Relaxed structures: I4/mmm Ba2ZrO4(001) on I4/m Ba2CaWO6(001)

2 cells of Ba2ZrO4(001) on 1 of Ba2CaWO6(001), with [110] along [100]; the film is strained by +0.2% and +0.2% in the plane and +0.1% along its normal. The learned potential PET-MAD placed the film on the substrate, for up to three pairs of terminations. DFT then relaxed up to 6 Å on each side of the interface, with the rest of the substrate held and the rest of the film rigid, and the same atoms of each slab alone.

The interface (22 Ba, 5 Ca, 54 O, 5 W and 6 Zr atoms), relaxed in r2SCAN+rVV10:
92
Lattice="5.9248 0 0 0 5.9248 0 0 0 51.84" pbc="T T F"
O 0.256 5.586 6.554
Ba 5.882 3.109 6.844
O 2.94 3.073 6.905
Ba 2.755 5.875 6.855
Ca 5.881 0.01 8.781
O 4.086 1.411 8.758
O 1.399 1.8 8.773
W 2.94 2.955 8.819
O 4.487 4.112 8.885
O 1.785 4.493 8.939
O 2.956 2.867 10.75
Ba 2.966 0.006 10.974
Ba 0.012 2.97 10.966
O 5.916 0.013 11.111
W 0 0 13.03
O 1.396 1.32 13.03
O 4.605 1.396 13.03
Ca 2.962 2.962 13.03
O 1.32 4.529 13.03
O 4.529 4.605 13.03
O 0 0 14.952
Ba 2.962 0 15.126
Ba 0 2.962 15.126
O 2.962 2.962 15.3
Ca 0 0 17.221
O 1.566 1.643 17.221
O 4.282 1.566 17.221
W 2.962 2.962 17.221
O 4.359 4.282 17.221
O 1.643 4.359 17.221
O 2.962 2.962 19.143
Ba 2.962 0 19.317
Ba 0 2.962 19.317
O 0 0 19.491
O 1.463 1.244 21.42
O 4.676 1.466 21.409
Ca 2.96 2.962 21.413
O 1.243 4.457 21.416
O 4.454 4.678 21.403
W 5.921 5.923 21.411
O 5.909 5.919 23.328
Ba 2.961 0 23.512
Ba 5.922 2.961 23.513
O 2.976 2.962 23.69
O 4.209 1.51 25.609
O 1.513 1.71 25.589
W 2.961 2.959 25.602
O 4.409 4.208 25.614
O 1.711 4.407 25.594
Ca 5.923 5.922 25.607
O 2.948 2.957 27.591
Ba 5.924 2.958 27.683
Ba 2.96 5.92 27.683
O 0.013 5.921 27.796
O 1.506 1.472 29.802
O 4.446 1.503 29.789
O 1.474 4.411 29.801
O 4.415 4.444 29.787
Zr 5.923 5.921 29.807
Zr 2.96 2.958 29.851
Ba 5.922 2.959 31.767
Ba 2.963 5.921 31.766
O 2.968 2.958 31.905
O 5.916 5.918 31.939
O 5.924 2.956 34.396
O 2.961 5.919 34.396
Ba 2.961 2.958 34.53
Ba 5.924 5.92 34.53
O 1.479 1.475 36.514
O 4.442 1.477 36.515
Zr 5.924 2.958 36.515
O 1.48 4.44 36.515
O 4.441 4.437 36.514
Zr 2.962 5.92 36.515
Ba 2.962 2.958 38.499
Ba 5.924 5.921 38.499
O 5.924 2.958 38.634
O 2.962 5.92 38.634
O 2.957 2.96 41.094
O 5.919 5.922 41.094
Ba 5.923 2.96 41.237
Ba 2.961 5.922 41.237
O 1.477 1.477 43.238
O 4.436 1.474 43.235
Zr 2.961 2.959 43.242
O 1.474 4.436 43.235
O 4.44 4.439 43.238
Zr 5.923 5.921 43.242
Ba 0.006 2.962 45.182
Ba 2.968 5.924 45.182
O 2.953 2.956 45.305
O 5.915 5.918 45.305

The strained slab of I4/mmm Ba2ZrO4(001) alone (12 Ba, 24 O and 6 Zr atoms), relaxed in r2SCAN+rVV10:
42
Lattice="5.9248 0 0 0 5.9248 0 0 0 30.72" pbc="T T F"
O 2.798 3.111 6.569
O 0.163 5.765 6.569
Ba 0.068 3.026 6.674
Ba 2.894 5.859 6.674
O 4.451 1.486 8.489
O 1.489 1.469 8.63
Zr 2.964 2.957 8.626
O 4.434 4.449 8.62
Zr 5.922 5.924 8.626
O 1.472 4.432 8.767
Ba 2.979 0.012 10.631
Ba 5.904 2.941 10.631
O 5.843 0.071 10.759
O 3.044 2.884 10.759
O 5.924 2.956 13.237
O 2.961 5.919 13.237
Ba 2.961 2.958 13.371
Ba 5.924 5.921 13.371
O 1.479 1.475 15.355
O 4.442 1.478 15.355
Zr 5.924 2.958 15.356
O 1.48 4.44 15.355
O 4.441 4.438 15.355
Zr 2.962 5.92 15.356
Ba 2.962 2.958 17.34
Ba 5.924 5.921 17.34
O 5.924 2.958 17.475
O 2.962 5.921 17.475
O 2.957 2.96 19.934
O 5.919 5.922 19.934
Ba 5.923 2.96 20.078
Ba 2.961 5.922 20.078
O 1.477 1.477 22.079
O 4.436 1.474 22.076
Zr 2.961 2.959 22.083
O 1.474 4.436 22.076
O 4.44 4.439 22.079
Zr 5.923 5.921 22.083
Ba 0.006 2.962 24.023
Ba 2.968 5.924 24.023
O 2.953 2.956 24.145
O 5.915 5.918 24.145

The interface (22 Ba, 5 Ca, 54 O, 5 W and 6 Zr atoms), relaxed in r2SCAN+rVV10:
92
Lattice="5.9248 0 0 0 5.9248 0 0 0 53.76" pbc="T T F"
Ca 2.965 2.96 7.348
O 1.341 1.306 7.519
O 4.62 1.337 7.528
O 1.31 4.583 7.534
O 4.59 4.616 7.535
W 0.003 0 7.737
O 0.006 0.006 9.542
Ba 2.967 0 9.513
Ba 0.004 2.962 9.511
O 2.962 2.955 9.7
W 2.962 2.96 11.636
O 4.269 1.552 11.665
O 1.556 1.654 11.663
O 4.37 4.267 11.656
O 1.655 4.366 11.659
Ca 0 5.922 11.742
O 2.962 2.962 13.585
Ba 2.962 0 13.759
Ba 0 2.962 13.759
O 0 0 13.933
W 0 0 15.854
O 1.396 1.32 15.854
O 4.605 1.396 15.854
Ca 2.962 2.962 15.854
O 1.32 4.529 15.854
O 4.529 4.605 15.854
O 0 0 17.776
Ba 2.962 0 17.95
Ba 0 2.962 17.95
O 2.962 2.962 18.124
Ca 0 0 20.045
O 1.566 1.643 20.045
O 4.282 1.566 20.045
W 2.962 2.962 20.045
O 4.359 4.282 20.045
O 1.643 4.359 20.045
O 2.969 2.958 21.963
Ba 0.002 2.961 22.123
Ba 2.966 5.924 22.121
O 5.885 0.03 22.309
O 1.385 1.323 24.207
O 1.334 4.549 24.156
O 4.558 4.586 24.224
W 0.005 5.921 24.227
O 4.598 1.373 24.267
Ca 2.971 2.957 24.28
Ba 0.068 2.964 26.182
O 0.042 5.894 26.196
Ba 2.962 5.876 26.18
O 2.804 3.083 26.504
O 3.04 0.016 28.805
O 5.9 2.91 28.807
Ba 2.989 2.947 28.961
Ba 0.007 5.921 28.962
O 1.494 1.455 30.918
Zr 0.02 2.947 30.923
O 1.494 4.438 30.883
O 4.477 4.439 30.936
Zr 2.986 5.912 30.923
O 4.48 1.453 30.973
Ba 2.975 2.956 32.902
Ba 0.032 5.905 32.905
O 0.059 2.967 33.038
O 2.952 5.884 33.037
O 2.986 2.945 35.516
O 0.024 5.908 35.516
Ba 0.024 2.947 35.651
Ba 2.986 5.91 35.651
O 1.505 1.467 37.635
O 4.466 1.464 37.635
Zr 2.986 2.947 37.635
O 1.504 4.427 37.635
O 4.467 4.429 37.635
Zr 0.024 5.909 37.635
Ba 0.024 2.948 39.619
Ba 2.986 5.91 39.619
O 2.986 2.947 39.755
O 0.024 5.91 39.755
O 0.019 2.949 42.214
O 2.981 5.912 42.214
Ba 2.985 2.949 42.357
Ba 0.023 5.911 42.357
O 1.499 1.463 44.356
O 4.464 1.466 44.359
Zr 0.023 2.948 44.363
O 1.502 4.428 44.359
O 4.461 4.425 44.356
Zr 2.985 5.91 44.363
Ba 2.993 2.951 46.303
Ba 0.031 5.913 46.303
O 0.015 2.945 46.425
O 2.978 5.907 46.425
